Relaxed structures from a DFT study of these cases:
- an O vacancy near the interface of amorphous HfO2 on amorphous InGaZn4O7
- an O vacancy with added 2 H near the interface of amorphous HfO2 on amorphous InGaZn4O7

They can include metastable forms and reference structures, such as a clean host or a free molecule. Learned potentials proposed many of the starting structures, and made any amorphous part.

A periodic cell (Ga11H2Hf40In11O156Zn44, charge +2), relaxed in r2SCAN:
264
Lattice="11 0 0 0 11 0 0 0 26.5684" pbc="T T T"
O 4.398 8.625 0.103
O 10.957 7.12 0.548
O 2.964 6.471 0.63
In 1.478 2.53 0.843
O 6.769 8.972 0.918
O 9.723 9.491 0.896
Zn 0.155 10.79 1.042
Zn 7.316 7.113 1.094
O 6.173 5.544 1.317
Zn 5.899 1.817 1.436
Zn 2.855 8.369 1.387
O 1.307 4.489 1.472
O 1.864 9.967 1.467
O 5.196 10.996 1.492
In 7.986 10.517 1.567
Zn 4.407 5.988 1.94
O 10.855 1.574 2.021
Zn 3.345 0.07 2.082
Zn 10.158 7.908 2.17
O 7.781 1.439 2.305
O 2.625 1.847 2.462
Zn 5.519 9.183 2.494
O 5.39 3.244 2.615
O 8.896 4.111 2.66
Zn 6.921 4.362 2.692
Ga 9.289 2.346 2.761
O 8.416 7.224 2.778
O 4.242 7.802 2.823
Zn 1.463 5.165 3.229
O 3.44 5.423 3.613
O 0.101 6.5 3.643
O 7.064 9.95 3.592
Zn 0.975 1.787 3.7
In 3.712 3.198 3.74
O 4.042 10.54 3.926
O 10.22 9.159 3.96
In 9.05 5.67 4.107
Zn 5.819 0.235 4.396
O 1.691 3.485 4.431
Zn 8.159 8.578 4.364
O 9.903 1.834 4.514
Ga 3.672 7.083 4.515
O 7.102 4.835 4.638
O 2.201 8.328 4.63
Zn 10.019 10.914 4.738
Ga 0.402 7.941 4.758
O 5.008 2.023 5.041
O 1.281 0.286 5.081
Ga 2.766 10.049 5.088
Zn 6.327 3.335 5.46
O 8.247 7.163 5.675
O 5.046 7.379 5.695
Zn 1.001 4.591 5.922
O 10.014 4.903 5.855
Zn 9.511 3.015 6.094
Zn 6.504 6.118 6.074
O 2.312 5.958 6.311
O 8.922 10.443 6.28
O 6.067 10.86 6.428
Ga 1.154 1.313 6.636
O 0.057 7.849 6.561
Zn 5.401 8.998 6.691
Zn 4.656 1.251 6.77
O 7.753 2.403 6.832
O 3.458 9.689 6.777
O 0.374 2.922 6.948
O 5.358 4.494 6.875
Ga 7.687 0.516 7.085
In 9.449 6.486 7.298
Zn 10.26 9.487 7.331
O 2.826 1.222 7.423
Zn 3.682 5.195 7.468
Zn 1.911 7.421 7.537
O 0.197 0.177 7.749
O 7.629 5.497 8.022
O 6.382 8.298 8.31
Ga 2.702 10.456 8.348
In 6.584 3.618 8.401
O 5.214 2.009 8.506
Zn 0.574 3.823 8.732
O 10.713 5.563 8.73
O 1.651 8.955 8.689
O 3.487 6.791 8.835
O 9.563 8.315 8.82
O 2.53 4.107 8.887
O 7.63 0.238 8.971
Zn 3.262 2.33 9.148
Zn 4.587 8.293 9.353
Ga 0.199 0.846 9.473
O 4.218 10.199 9.51
Zn 5.684 0.504 9.607
In 6.656 6.365 9.633
In 7.831 9.207 9.582
O 2.005 0.602 9.807
O 10.659 2.509 9.848
O 5.269 4.8 10.063
In 0.288 8.941 10.204
O 7.36 3.242 10.418
In 3.243 5.423 10.444
Ga 10.256 5.959 10.439
O 10.167 10.664 10.426
Zn 8 1.432 10.679
O 5.849 7.845 10.81
O 8.428 6.261 10.88
O 3.855 2.108 11.018
O 0.473 7.141 11.148
Zn 5.495 3.224 11.337
O 6.322 0.689 11.44
In 3.352 10.896 11.407
Zn 8.387 4.366 11.642
O 10.375 4.556 11.665
O 8.165 9.223 11.655
Zn 10.686 2.62 11.794
O 1.643 9.712 11.892
O 2.19 4.551 12.101
O 3.631 6.697 12.191
Zn 9.472 10.621 12.236
Zn 2.564 2.649 12.331
Zn 2.071 7.887 12.279
O 9.026 1.569 12.38
Zn 8.251 7.446 12.539
O 4.646 9.569 12.505
Ga 5.076 7.772 12.552
Zn 6.589 10.15 12.564
H 5.118 0.941 12.673
O 0.948 1.718 12.958
Zn 0.511 5.423 13.061
O 5.141 3.868 13.222
O 4.335 0.926 13.284
O 6.519 6.976 13.397
O 8.168 4.134 13.541
Zn 3.401 5.074 13.608
Zn 1.047 10.743 13.7
O 9.493 6.692 13.832
O 1.357 7.063 13.838
O 10.183 9.904 13.86
Ga 8.329 2.337 14.021
Zn 6.453 5.065 13.961
H 6.801 1.834 14.196
O 7.101 9.598 14.332
O 2.853 2.939 14.362
Zn 10.728 8.06 14.4
O 10.883 4.268 14.577
Zn 4.257 10.182 14.572
O 4.546 8.129 14.719
Hf 4.706 2.399 14.812
O 2.327 9.669 14.767
Hf 0.928 2.574 15.017
O 9.588 1.715 15.239
Hf 9.242 5.261 15.306
O 3.071 5.688 15.426
Hf 2.609 7.683 15.438
Hf 8.765 10.255 15.413
O 1.053 0.708 15.54
Hf 6.499 7.834 15.537
O 7.228 5.886 15.601
O 4.798 0.726 15.97
O 5.048 3.85 16.093
O 8.494 8.334 16.096
O 8.162 3.75 16.204
O 0.686 7.995 16.178
O 7.593 0.548 16.433
O 1.767 3.271 16.745
O 10.262 9.989 16.677
Hf 1.354 10.239 16.899
O 5.394 6.638 17.028
O 5.91 9.16 16.992
O 9.803 6.022 17.057
Hf 3.3 4.66 17.197
O 2.952 8.819 17.156
Hf 8.746 2.101 17.289
Hf 6.606 4.781 17.411
Hf 10.151 7.99 17.527
Hf 5.887 0.127 17.639
O 1.958 0.699 18.077
O 10.243 3.525 18.079
Hf 4.5 7.989 18.198
O 10.209 1.038 18.292
O 2.933 6.305 18.289
O 7.265 2.972 18.362
Hf 0.911 2.305 18.519
O 4.872 4.351 18.507
O 7.704 5.89 18.729
O 0.418 9.337 18.681
O 7.564 0.415 18.906
O 8.767 8.707 18.899
O 4.767 9.952 18.945
O 2.317 3.864 19.137
O 5.117 1.547 19.177
Hf 9.582 5.14 19.184
O 0.181 6.739 19.195
Hf 9.376 10.633 19.577
O 5.633 7.459 19.832
Hf 4.202 3.285 20.09
Hf 1.796 5.705 20.092
Hf 7.226 2.058 20.335
Hf 7.672 7.72 20.288
O 8.657 3.693 20.417
Hf 4.39 0.04 20.547
O 0.65 2.047 20.518
Hf 1.134 8.89 20.461
O 2.733 7.588 20.624
O 2.427 10.402 20.598
O 10.954 4.695 20.748
O 8.997 1.172 20.827
O 8.977 6.434 20.943
O 5.899 3.473 21.104
O 10.882 10.415 21.059
O 3.365 1.736 21.177
O 3.52 4.984 21.19
O 8.357 9.557 21.26
O 6.198 0.552 21.399
Hf 10.028 2.783 21.579
Hf 4.698 7.419 21.68
Hf 1.606 0.814 21.877
O 4.728 9.488 21.864
O 10.968 8.001 22.043
O 6.723 8.014 22.151
O 1.396 5.943 22.315
Hf 10.191 5.93 22.493
O 5.735 5.916 22.629
O 7.831 2.558 22.659
Hf 6.611 10.062 22.698
O 1.688 3.188 22.907
Hf 9.915 9.898 22.864
O 10.838 1.173 22.964
Hf 6.531 4.102 22.986
O 1.595 9.733 22.994
Hf 2.898 4.633 23.131
O 10.289 3.973 23.221
O 8.261 5.506 23.446
O 3.576 7.357 23.363
Hf 1.54 7.709 23.468
O 8.296 10.911 23.541
O 4.604 3.501 23.625
O 2.41 0.983 23.791
O 8.859 8.279 23.767
Hf 7.115 7.109 24.094
O 5.723 0.621 24.223
Hf 0.504 2.484 24.515
O 10.951 6.735 24.474
O 6.074 8.92 24.484
Hf 7.75 1.521 24.645
O 2.442 5.703 24.817
O 10.771 9.713 24.764
Hf 4.071 1.9 24.864
Zn 9.121 4.167 24.917
O 7.174 3.589 24.973
Hf 1.846 10.441 25.009
O 9.532 2.114 25.123
O 5.611 6.128 25.245
O 2.131 8.422 25.291
Hf 3.918 7.165 25.449
O 2.382 2.951 25.557
Hf 9.855 8.116 25.647
O 3.664 0.049 25.79
O 10.966 4.127 25.751
O 8.188 7.031 25.909
Hf 5.565 10.198 26.049
O 0.823 0.903 26.053
O 7.304 0.38 26.291
Zn 5.909 4.415 26.264
O 5.101 2.626 26.397
Hf 1.097 5.652 26.397

A periodic cell (Ga11H2Hf40In11O156Zn44, charge +2), relaxed in r2SCAN:
264
Lattice="11 0 0 0 11 0 0 0 26.5684" pbc="T T T"
O 4.397 8.625 0.103
O 10.957 7.12 0.548
O 2.963 6.472 0.629
In 1.478 2.53 0.842
O 6.768 8.972 0.918
O 9.723 9.491 0.895
Zn 0.156 10.79 1.042
Zn 7.316 7.113 1.094
O 6.173 5.544 1.318
Zn 5.9 1.817 1.436
Zn 2.855 8.369 1.388
O 1.307 4.489 1.471
O 1.863 9.967 1.471
O 5.196 10.996 1.492
In 7.986 10.517 1.567
Zn 4.407 5.989 1.94
O 10.855 1.574 2.021
Zn 3.345 0.07 2.083
Zn 10.158 7.909 2.169
O 7.781 1.439 2.305
O 2.626 1.847 2.462
Zn 5.518 9.183 2.494
O 5.392 3.243 2.615
O 8.896 4.111 2.66
Zn 6.921 4.362 2.692
Ga 9.29 2.346 2.761
O 8.416 7.224 2.778
O 4.241 7.801 2.824
Zn 1.463 5.164 3.228
O 3.441 5.422 3.613
O 0.101 6.5 3.643
O 7.064 9.949 3.592
Zn 0.976 1.786 3.7
In 3.712 3.198 3.739
O 4.042 10.54 3.927
O 10.22 9.159 3.959
In 9.05 5.67 4.106
Zn 5.819 0.236 4.396
O 1.691 3.485 4.43
Zn 8.159 8.579 4.364
O 9.904 1.834 4.514
Ga 3.671 7.082 4.516
O 7.103 4.835 4.638
O 2.201 8.328 4.631
Zn 10.019 10.914 4.738
Ga 0.402 7.941 4.758
O 5.008 2.023 5.041
O 1.281 0.286 5.081
Ga 2.766 10.048 5.088
Zn 6.327 3.335 5.459
O 8.248 7.163 5.675
O 5.046 7.378 5.695
Zn 1.002 4.591 5.922
O 10.015 4.903 5.855
Zn 9.511 3.015 6.093
Zn 6.505 6.118 6.073
O 2.314 5.959 6.309
O 8.922 10.443 6.28
O 6.067 10.861 6.428
Ga 1.154 1.313 6.636
O 0.057 7.85 6.561
Zn 5.402 8.998 6.69
Zn 4.657 1.251 6.77
O 7.754 2.403 6.832
O 3.458 9.688 6.777
O 0.375 2.922 6.948
O 5.358 4.494 6.875
Ga 7.687 0.516 7.085
In 9.45 6.486 7.297
Zn 10.261 9.487 7.331
O 2.826 1.222 7.422
Zn 3.683 5.196 7.468
Zn 1.912 7.422 7.535
O 0.195 0.179 7.749
O 7.629 5.497 8.021
O 6.382 8.298 8.309
Ga 2.702 10.456 8.348
In 6.585 3.618 8.4
O 5.214 2.009 8.506
Zn 0.574 3.823 8.732
O 10.712 5.563 8.73
O 1.65 8.955 8.688
O 3.487 6.791 8.834
O 9.563 8.315 8.82
O 2.531 4.108 8.886
O 7.63 0.238 8.971
Zn 3.262 2.331 9.148
Zn 4.587 8.293 9.351
Ga 0.199 0.847 9.473
O 4.219 10.199 9.51
Zn 5.684 0.504 9.607
In 6.657 6.365 9.633
In 7.831 9.207 9.582
O 2.006 0.602 9.807
O 10.659 2.509 9.848
O 5.269 4.801 10.062
In 0.289 8.942 10.204
O 7.36 3.243 10.417
In 3.244 5.424 10.444
Ga 10.256 5.959 10.438
O 10.168 10.664 10.426
Zn 8.001 1.433 10.679
O 5.85 7.845 10.808
O 8.428 6.261 10.88
O 3.856 2.108 11.018
O 0.474 7.141 11.147
Zn 5.495 3.224 11.336
O 6.322 0.69 11.44
In 3.352 10.896 11.407
Zn 8.387 4.367 11.641
O 10.376 4.556 11.665
O 8.165 9.224 11.655
Zn 10.687 2.621 11.794
O 1.644 9.712 11.892
O 2.19 4.552 12.101
O 3.631 6.698 12.19
Zn 9.473 10.621 12.236
Zn 2.564 2.649 12.331
Zn 2.071 7.887 12.278
O 9.026 1.569 12.38
Zn 8.252 7.446 12.538
O 4.647 9.569 12.505
Ga 5.077 7.772 12.55
Zn 6.59 10.151 12.565
H 5.118 0.942 12.671
O 0.949 1.718 12.958
Zn 0.511 5.424 13.061
O 5.141 3.868 13.222
O 4.335 0.927 13.284
O 6.519 6.977 13.396
O 8.168 4.134 13.541
Zn 3.401 5.075 13.608
Zn 1.048 10.743 13.7
O 9.494 6.692 13.831
O 1.357 7.063 13.838
O 10.184 9.904 13.861
Ga 8.329 2.337 14.021
Zn 6.453 5.065 13.96
H 6.801 1.836 14.198
O 7.102 9.599 14.332
O 2.854 2.939 14.362
Zn 10.729 8.06 14.4
O 10.884 4.268 14.576
Zn 4.258 10.182 14.571
O 4.546 8.13 14.72
Hf 4.707 2.399 14.812
O 2.327 9.67 14.766
Hf 0.929 2.574 15.017
O 9.587 1.714 15.239
Hf 9.242 5.262 15.305
O 3.072 5.689 15.426
Hf 2.61 7.684 15.437
Hf 8.766 10.255 15.413
O 1.053 0.708 15.541
Hf 6.5 7.835 15.537
O 7.228 5.886 15.6
O 4.799 0.727 15.97
O 5.048 3.85 16.093
O 8.495 8.334 16.096
O 8.163 3.75 16.203
O 0.686 7.996 16.177
O 7.593 0.547 16.434
O 1.768 3.271 16.745
O 10.262 9.99 16.679
Hf 1.354 10.239 16.899
O 5.394 6.638 17.028
O 5.911 9.16 16.993
O 9.803 6.022 17.056
Hf 3.3 4.662 17.198
O 2.953 8.819 17.155
Hf 8.747 2.102 17.288
Hf 6.606 4.781 17.41
Hf 10.151 7.989 17.527
Hf 5.887 0.127 17.639
O 1.958 0.699 18.077
O 10.244 3.525 18.078
Hf 4.501 7.989 18.198
O 10.208 1.038 18.293
O 2.934 6.306 18.29
O 7.265 2.971 18.361
Hf 0.911 2.306 18.519
O 4.872 4.352 18.506
O 7.704 5.89 18.729
O 0.42 9.335 18.682
O 7.563 0.414 18.907
O 8.768 8.706 18.899
O 4.766 9.953 18.945
O 2.317 3.865 19.137
O 5.118 1.547 19.177
Hf 9.582 5.14 19.183
O 0.18 6.737 19.193
Hf 9.376 10.633 19.576
O 5.632 7.459 19.832
Hf 4.202 3.286 20.09
Hf 1.795 5.706 20.092
Hf 7.225 2.058 20.334
Hf 7.672 7.72 20.287
O 8.657 3.692 20.416
Hf 4.39 0.04 20.547
O 0.649 2.048 20.518
Hf 1.135 8.893 20.463
O 2.732 7.588 20.626
O 2.427 10.404 20.599
O 10.953 4.695 20.749
O 8.996 1.172 20.828
O 8.976 6.434 20.943
O 5.899 3.473 21.104
O 10.882 10.416 21.059
O 3.365 1.737 21.176
O 3.52 4.984 21.191
O 8.356 9.557 21.26
O 6.197 0.553 21.4
Hf 10.027 2.783 21.58
Hf 4.698 7.419 21.68
Hf 1.606 0.817 21.877
O 4.729 9.488 21.863
O 10.968 8.001 22.043
O 6.722 8.014 22.151
O 1.396 5.942 22.316
Hf 10.191 5.93 22.493
O 5.735 5.917 22.63
O 7.832 2.559 22.659
Hf 6.611 10.062 22.698
O 1.687 3.187 22.906
Hf 9.915 9.899 22.864
O 10.838 1.173 22.964
Hf 6.531 4.102 22.986
O 1.594 9.732 22.993
Hf 2.897 4.631 23.131
O 10.288 3.973 23.222
O 8.261 5.506 23.446
O 3.576 7.359 23.363
Hf 1.54 7.708 23.467
O 8.295 10.911 23.542
O 4.604 3.501 23.625
O 2.413 0.981 23.789
O 8.859 8.279 23.767
Hf 7.115 7.109 24.094
O 5.722 0.621 24.223
Hf 0.503 2.485 24.515
O 10.951 6.735 24.474
O 6.074 8.92 24.484
Hf 7.75 1.521 24.645
O 2.441 5.703 24.817
O 10.771 9.714 24.764
Hf 4.071 1.9 24.864
Zn 9.12 4.167 24.917
O 7.173 3.589 24.973
Hf 1.846 10.441 25.008
O 9.531 2.114 25.124
O 5.611 6.128 25.246
O 2.131 8.423 25.291
Hf 3.918 7.166 25.449
O 2.381 2.952 25.555
Hf 9.855 8.116 25.646
O 3.663 0.049 25.791
O 10.966 4.127 25.751
O 8.188 7.031 25.909
Hf 5.565 10.198 26.049
O 0.823 0.902 26.052
O 7.303 0.38 26.292
Zn 5.908 4.415 26.264
O 5.1 2.627 26.397
Hf 1.097 5.653 26.397

A periodic cell (Ga11H2Hf40In11O156Zn44, charge +1, net moment 1 μB), relaxed in r2SCAN:
264
Lattice="11 0 0 0 11 0 0 0 26.5684" pbc="T T T"
O 4.397 8.633 0.104
O 2.965 6.474 0.636
O 10.952 7.129 0.551
In 1.472 2.543 0.855
O 6.76 8.981 0.93
O 9.716 9.5 0.898
Zn 7.318 7.125 1.108
Zn 0.137 10.809 1.054
O 6.173 5.558 1.317
Zn 5.897 1.823 1.449
Zn 2.865 8.377 1.413
O 1.88 9.99 1.36
O 5.195 0.004 1.496
O 1.292 4.502 1.474
In 7.979 10.52 1.59
O 10.849 1.584 2.027
Zn 4.412 5.996 1.959
Zn 3.338 0.08 2.078
Zn 10.152 7.915 2.179
O 7.777 1.45 2.311
O 2.62 1.853 2.468
Zn 5.51 9.181 2.519
O 5.376 3.266 2.594
O 8.893 4.124 2.658
Zn 6.915 4.372 2.7
Ga 9.284 2.359 2.775
O 8.409 7.239 2.784
O 4.224 7.804 2.839
Zn 1.454 5.174 3.233
O 3.436 5.418 3.604
O 0.094 6.516 3.634
O 7.052 9.957 3.599
Zn 0.969 1.803 3.714
In 3.714 3.206 3.749
O 10.218 9.176 3.946
O 4.028 10.555 3.924
In 9.047 5.683 4.114
Zn 5.81 0.248 4.406
O 1.688 3.501 4.429
Zn 8.161 8.604 4.391
O 9.906 1.851 4.521
O 7.1 4.848 4.635
Ga 3.635 7.058 4.555
O 2.187 8.346 4.589
Ga 0.393 7.957 4.754
Zn 10.031 10.927 4.754
O 5.019 2.041 5.036
O 1.271 0.291 5.082
Ga 2.76 10.051 5.091
Zn 6.351 3.344 5.479
O 8.258 7.171 5.677
O 5.054 7.384 5.676
Zn 1.024 4.623 5.922
O 10.034 4.923 5.856
Zn 9.527 3.035 6.109
Zn 6.51 6.129 6.084
O 2.363 6.009 6.254
O 8.905 10.418 6.262
O 6.053 10.871 6.432
Ga 1.155 1.325 6.639
O 0.074 7.867 6.56
Zn 5.397 8.999 6.681
Zn 4.671 1.292 6.777
O 7.763 2.405 6.826
O 3.426 9.635 6.78
O 0.4 2.95 6.945
O 5.365 4.501 6.882
Ga 7.69 0.512 7.079
In 9.462 6.502 7.306
Zn 10.263 9.501 7.342
O 2.835 1.205 7.406
Zn 3.69 5.214 7.47
Zn 1.947 7.479 7.51
O 0.154 0.22 7.742
O 7.647 5.496 8.015
O 6.379 8.292 8.29
Ga 2.712 10.464 8.349
In 6.6 3.62 8.408
O 5.207 2.024 8.524
Zn 0.58 3.838 8.735
O 10.726 5.579 8.742
O 1.63 8.99 8.694
O 3.469 6.809 8.823
O 9.567 8.328 8.828
O 2.54 4.119 8.875
O 7.635 0.249 8.968
Zn 3.259 2.337 9.16
Zn 4.597 8.298 9.327
Ga 0.198 0.865 9.474
O 4.221 10.206 9.514
Zn 5.696 0.504 9.603
In 6.668 6.368 9.625
In 7.821 9.211 9.585
O 2.011 0.631 9.798
O 10.663 2.531 9.855
O 5.264 4.823 10.081
In 0.276 8.952 10.216
O 7.359 3.258 10.44
In 3.236 5.441 10.441
Ga 10.264 5.971 10.449
O 10.173 10.691 10.442
Zn 8.003 1.445 10.68
O 5.863 7.87 10.792
O 8.433 6.275 10.893
O 3.849 2.123 11.043
O 0.48 7.153 11.171
Zn 5.491 3.242 11.343
O 6.322 0.704 11.447
In 3.36 10.915 11.407
Zn 8.389 4.384 11.654
O 10.378 4.574 11.688
O 8.169 9.239 11.673
Zn 10.682 2.637 11.797
O 1.648 9.742 11.916
O 2.192 4.575 12.12
O 3.639 6.714 12.201
Zn 9.471 10.64 12.244
Zn 2.554 2.672 12.344
Zn 2.082 7.91 12.277
O 9.024 1.59 12.398
Zn 8.258 7.461 12.541
Ga 5.093 7.786 12.513
O 4.648 9.578 12.522
Zn 6.595 10.163 12.569
H 5.141 0.957 12.681
O 0.938 1.749 12.983
Zn 0.526 5.449 13.067
O 5.145 3.889 13.244
O 4.371 0.94 13.311
O 6.513 7.006 13.407
O 8.181 4.165 13.566
Zn 3.417 5.1 13.614
Zn 1.054 10.769 13.707
O 1.367 7.099 13.85
O 9.49 6.726 13.856
O 10.182 9.935 13.881
Ga 8.335 2.363 14.026
Zn 6.459 5.091 13.964
H 6.814 1.868 14.231
O 2.855 2.949 14.38
Zn 10.739 8.092 14.398
O 7.088 9.623 14.355
O 10.899 4.316 14.605
Zn 4.263 10.2 14.573
Hf 4.707 2.419 14.826
O 4.539 8.159 14.769
O 2.326 9.706 14.806
Hf 0.92 2.601 15.028
O 9.599 1.775 15.258
Hf 9.246 5.292 15.319
O 3.073 5.708 15.44
Hf 8.758 10.268 15.423
Hf 2.611 7.704 15.452
Hf 6.491 7.856 15.545
O 1.043 0.738 15.561
O 7.226 5.913 15.612
O 4.805 0.755 15.999
O 5.052 3.872 16.112
O 8.491 8.355 16.114
O 8.166 3.792 16.237
O 0.683 8.022 16.191
O 7.604 0.573 16.449
O 10.257 10.016 16.69
O 1.772 3.291 16.761
Hf 1.352 10.26 16.902
O 5.397 6.652 17.049
O 5.919 9.177 17.016
O 9.806 6.048 17.081
Hf 3.306 4.675 17.206
O 2.942 8.83 17.186
Hf 8.755 2.131 17.297
Hf 6.608 4.803 17.424
Hf 10.147 8.018 17.533
Hf 5.894 0.145 17.653
O 1.964 0.713 18.09
O 10.254 3.549 18.095
Hf 4.502 8.009 18.209
O 10.21 1.063 18.306
O 2.936 6.314 18.306
O 7.265 2.982 18.376
Hf 0.919 2.32 18.53
O 4.875 4.365 18.525
O 0.401 9.371 18.694
O 7.705 5.908 18.751
O 7.566 0.422 18.927
O 8.764 8.723 18.912
O 4.766 9.971 18.957
O 5.118 1.561 19.194
O 2.323 3.873 19.154
Hf 9.589 5.162 19.197
O 0.197 6.777 19.223
Hf 9.384 10.649 19.585
O 5.635 7.479 19.844
Hf 4.206 3.294 20.102
Hf 1.806 5.719 20.102
Hf 7.232 2.071 20.348
Hf 7.675 7.734 20.299
O 8.664 3.709 20.426
O 0.662 2.054 20.53
Hf 1.128 8.891 20.459
Hf 4.39 0.049 20.562
O 2.74 7.603 20.637
O 2.428 10.403 20.612
O 9.005 1.187 20.837
O 10.964 4.708 20.751
O 8.985 6.452 20.956
O 5.903 3.485 21.116
O 10.89 10.424 21.074
O 3.368 1.742 21.199
O 3.528 5 21.201
O 8.365 9.572 21.272
O 6.201 0.563 21.408
Hf 10.04 2.797 21.584
Hf 4.702 7.432 21.69
Hf 1.608 0.813 21.895
O 4.731 9.501 21.879
O 10.974 8.019 22.053
O 6.726 8.03 22.16
O 1.401 5.957 22.323
Hf 10.198 5.945 22.507
O 5.744 5.929 22.631
O 7.83 2.57 22.666
Hf 6.616 10.079 22.711
O 1.695 3.204 22.919
Hf 9.919 9.911 22.876
O 10.836 1.189 22.967
Hf 6.537 4.115 22.998
O 1.605 9.749 23.024
Hf 2.904 4.647 23.14
O 10.293 3.988 23.222
O 3.582 7.365 23.374
O 8.266 5.519 23.455
Hf 1.547 7.726 23.476
O 4.609 3.514 23.633
O 8.301 10.926 23.552
O 2.387 0.997 23.821
O 8.864 8.291 23.773
Hf 7.118 7.122 24.102
O 5.731 0.63 24.223
Hf 0.515 2.487 24.523
O 10.952 6.748 24.477
O 6.086 8.933 24.493
Hf 7.75 1.532 24.66
O 2.443 5.709 24.824
O 10.77 9.728 24.779
Hf 4.071 1.911 24.869
Zn 9.13 4.174 24.921
O 7.182 3.603 24.982
O 9.535 2.126 25.124
Hf 1.849 10.445 25.056
O 5.612 6.134 25.245
O 2.127 8.418 25.303
Hf 3.918 7.168 25.464
O 2.393 2.962 25.574
O 10.975 4.137 25.749
Hf 9.854 8.13 25.657
O 3.679 0.06 25.788
O 8.185 7.048 25.916
O 0.815 0.924 26.062
Hf 5.572 10.205 26.062
O 7.314 0.383 26.299
Zn 5.915 4.422 26.277
O 5.117 2.626 26.39
Hf 1.098 5.666 26.404
